Relaxed structures: Pm-3m SrMg(100) on Fm-3m SrS(100)

5 cells of SrMg(100) on 5 of SrS(100), with [01-2] along [01-3]; the film is strained by +1.9% and +1.9% in the plane and −2.4% along its normal. The learned potential PET-MAD placed the film on the substrate, for up to three pairs of terminations. DFT then relaxed up to 6 Å on each side of the interface, with the rest of the substrate held and the rest of the film rigid, and the same atoms of each slab alone.

The interface (15 Mg, 30 S and 45 Sr atoms), relaxed in r2SCAN+rVV10:
90
Lattice="4.2603 8.5205 0 -8.5205 4.2603 0 0 0 43.2" pbc="T T F"
Sr -2.126 2.133 7.608
S -8.517 4.264 7.562
S -4.257 4.264 7.562
S 0.004 4.264 7.562
Sr -6.387 6.393 7.608
Sr -2.126 6.393 7.608
Sr 2.134 6.393 7.608
S -4.257 8.524 7.562
S 0.004 8.524 7.562
Sr -2.126 10.653 7.608
Sr -8.516 4.264 10.55
Sr -4.255 4.264 10.55
Sr 0.005 4.264 10.55
Sr -4.255 8.524 10.55
Sr 0.005 8.524 10.55
S -2.127 2.134 10.565
S -6.387 6.395 10.565
S -2.127 6.395 10.565
S 2.133 6.395 10.565
S -2.127 10.655 10.565
S 0 0 13.572
Sr -2.13 2.13 13.572
S -4.26 4.26 13.572
S 0 4.26 13.572
Sr -6.39 6.39 13.572
Sr -2.13 6.39 13.572
Sr 2.13 6.39 13.572
S -4.26 8.521 13.572
S 0 8.521 13.572
Sr -2.13 10.651 13.572
Sr 0 0 16.584
S -2.13 2.13 16.584
Sr -4.26 4.26 16.584
Sr 0 4.26 16.584
S -6.39 6.39 16.584
S -2.13 6.39 16.584
S 2.13 6.39 16.584
Sr -4.26 8.521 16.584
Sr 0 8.521 16.584
S -2.13 10.651 16.584
Sr -2.131 2.131 19.561
S -4.26 4.26 19.597
S 0.005 4.265 19.609
Sr -6.389 6.389 19.561
Sr -2.131 6.389 19.56
Sr 2.13 6.391 19.631
S -4.265 8.525 19.609
S 0.005 8.516 19.609
S 4.256 8.516 19.61
Sr -2.129 10.652 19.561
S -2.129 2.105 22.5
S -6.391 6.416 22.5
S -2.104 6.391 22.499
S -2.155 10.65 22.501
Sr -0.006 4.249 22.621
Sr -8.514 4.272 22.622
Sr -4.26 4.26 22.626
Sr -4.248 8.515 22.619
Sr -0.011 8.527 22.621
S 2.13 6.391 22.748
Mg -2.207 1.97 25.016
Mg -1.968 6.313 25.015
Mg -6.307 6.558 25.016
Mg -2.293 10.725 25.017
Sr 2.13 6.39 25.851
Mg -4.26 4.263 26.088
Sr -1.025 3.939 27.544
Sr -7.497 4.587 27.54
Sr -3.931 7.502 27.542
Sr -0.319 9.55 27.545
Mg -4.26 4.267 29.428
Mg -0.822 6.789 29.694
Mg -6.782 7.698 29.692
Mg 2.529 9.349 29.696
Mg -3.431 10.261 29.695
Sr -1.275 3.839 31.675
Sr -7.239 4.691 31.675
Sr 2.133 6.395 31.675
Sr -3.831 7.247 31.675
Sr -0.423 9.803 31.675
Mg -1.703 0.853 33.693
Mg 1.705 3.409 33.693
Mg -4.259 4.261 33.693
Mg -0.851 6.817 33.693
Mg -3.407 10.225 33.693
Sr -1.28 3.835 35.735
Sr -7.245 4.687 35.735
Sr 2.128 6.391 35.735
Sr -3.836 7.243 35.735
Sr -0.428 9.799 35.735

The strained slab of Pm-3m SrMg(100) alone (15 Mg and 15 Sr atoms), relaxed in r2SCAN+rVV10:
30
Lattice="4.2603 8.5205 0 -8.5205 4.2603 0 0 0 24" pbc="T T F"
Mg -1.699 0.855 6.869
Mg -4.255 4.263 6.869
Mg -0.847 6.82 6.869
Mg -6.811 7.672 6.869
Mg -3.403 10.228 6.869
Sr -1.273 3.838 8.851
Sr -7.237 4.69 8.851
Sr 2.135 6.394 8.851
Sr -3.829 7.246 8.851
Sr -0.421 9.802 8.851
Mg -1.699 0.856 10.966
Mg -4.255 4.265 10.966
Mg -0.847 6.821 10.966
Mg -6.811 7.673 10.966
Mg -3.403 10.229 10.966
Sr -1.273 3.839 12.974
Sr -7.237 4.691 12.974
Sr 2.135 6.395 12.974
Sr -3.829 7.247 12.974
Sr -0.421 9.804 12.974
Mg -1.701 0.853 14.991
Mg -4.257 4.261 14.991
Mg -0.849 6.817 14.991
Mg -6.813 7.669 14.991
Mg -3.405 10.225 14.991
Sr -1.278 3.835 17.034
Sr -7.243 4.688 17.034
Sr 2.13 6.392 17.034
Sr -3.834 7.244 17.034
Sr -0.426 9.8 17.034

The interface (15 Mg, 30 S and 45 Sr atoms), relaxed in r2SCAN+rVV10:
90
Lattice="4.2603 8.5205 0 -8.5205 4.2603 0 0 0 43.2" pbc="T T F"
S -8.517 4.264 7.435
S -4.257 4.264 7.435
S 0.004 4.264 7.435
S -4.257 8.524 7.435
S 0.004 8.524 7.435
Sr -2.126 2.133 7.481
Sr -6.387 6.393 7.481
Sr -2.126 6.393 7.481
Sr 2.134 6.393 7.481
Sr -2.126 10.653 7.481
S -2.127 2.134 10.438
Sr -8.516 4.264 10.423
Sr -4.255 4.264 10.423
Sr 0.005 4.264 10.423
S -6.387 6.395 10.438
S -2.127 6.395 10.438
S 2.133 6.395 10.438
Sr -4.255 8.524 10.423
Sr 0.005 8.524 10.423
S -2.127 10.655 10.438
S 0 0 13.445
Sr -2.13 2.13 13.445
S -4.26 4.26 13.445
S 0 4.26 13.445
Sr -6.39 6.39 13.445
Sr -2.13 6.39 13.445
Sr 2.13 6.39 13.445
S -4.26 8.521 13.445
S 0 8.521 13.445
Sr -2.13 10.651 13.445
Sr 0 0 16.458
S -2.13 2.13 16.458
Sr -4.26 4.26 16.458
Sr 0 4.26 16.458
S -6.39 6.39 16.458
S -2.13 6.39 16.458
S 2.13 6.39 16.458
Sr -4.26 8.521 16.458
Sr 0 8.521 16.458
S -2.13 10.651 16.458
S -0.011 4.25 19.446
S -8.508 4.262 19.444
S -4.253 8.505 19.445
S -0.006 8.528 19.445
Sr -2.129 2.12 19.46
S -4.26 4.256 19.503
Sr -6.39 6.393 19.457
Sr -2.123 6.386 19.461
Sr 2.13 6.386 19.469
Sr -2.135 10.646 19.457
Sr -8.483 4.245 22.379
Sr -0.033 4.257 22.386
Sr -4.265 8.479 22.382
Sr 0.008 8.55 22.384
S -2.114 2.065 22.505
Sr -4.26 4.254 22.46
S -6.4 6.44 22.497
S -2.071 6.395 22.506
S 2.13 6.385 22.466
S -2.186 10.63 22.497
Sr -6.577 7.33 25.546
Sr -3.071 10.418 25.546
Sr -1.89 1.117 25.555
Sr -1.116 6.582 25.554
Sr -4.211 4.23 26.338
Mg -0.978 3.729 27.717
Mg -7.456 4.725 27.726
Mg 2.169 6.345 27.685
Mg -3.733 7.475 27.715
Mg -0.469 9.517 27.723
Sr -0.821 6.714 29.884
Sr -6.711 7.631 29.892
Sr 2.522 9.34 29.884
Sr -3.371 10.261 29.892
Sr -4.225 4.226 29.979
Mg -1.243 3.8 32.005
Mg -7.207 4.652 32.005
Mg 2.165 6.357 32.005
Mg -3.799 7.209 32.005
Mg -0.391 9.765 32.005
Sr -4.227 4.226 34.06
Sr -0.819 6.782 34.06
Sr -6.784 7.634 34.06
Sr 2.589 9.338 34.06
Sr -3.375 10.19 34.06
Mg -1.245 3.796 35.993
Mg -7.21 4.648 35.993
Mg 2.163 6.352 35.993
Mg -3.802 7.204 35.993
Mg -0.393 9.761 35.993

The strained slab of Pm-3m SrMg(100) alone (15 Mg and 15 Sr atoms), relaxed in r2SCAN+rVV10:
30
Lattice="4.2603 8.5205 0 -8.5205 4.2603 0 0 0 24" pbc="T T F"
Sr -4.224 4.223 6.898
Sr -0.819 6.783 6.901
Sr -6.782 7.634 6.897
Sr 2.593 9.334 6.902
Sr -3.373 10.19 6.904
Mg -1.241 3.799 8.928
Mg -7.202 4.654 8.929
Mg 2.162 6.352 8.931
Mg -3.804 7.205 8.93
Mg -0.388 9.764 8.93
Sr -4.222 4.224 11.008
Sr -0.818 6.782 11.008
Sr -6.781 7.633 11.009
Sr 2.593 9.336 11.008
Sr -3.372 10.189 11.007
Mg -1.242 3.799 13.043
Mg -7.206 4.651 13.043
Mg 2.167 6.355 13.043
Mg -3.798 7.207 13.043
Mg -0.39 9.763 13.043
Sr -4.226 4.224 15.098
Sr -0.818 6.78 15.098
Sr -6.782 7.633 15.098
Sr 2.591 9.337 15.098
Sr -3.374 10.189 15.098
Mg -1.244 3.795 17.032
Mg -7.208 4.647 17.032
Mg 2.164 6.351 17.032
Mg -3.8 7.203 17.032
Mg -0.392 9.759 17.032
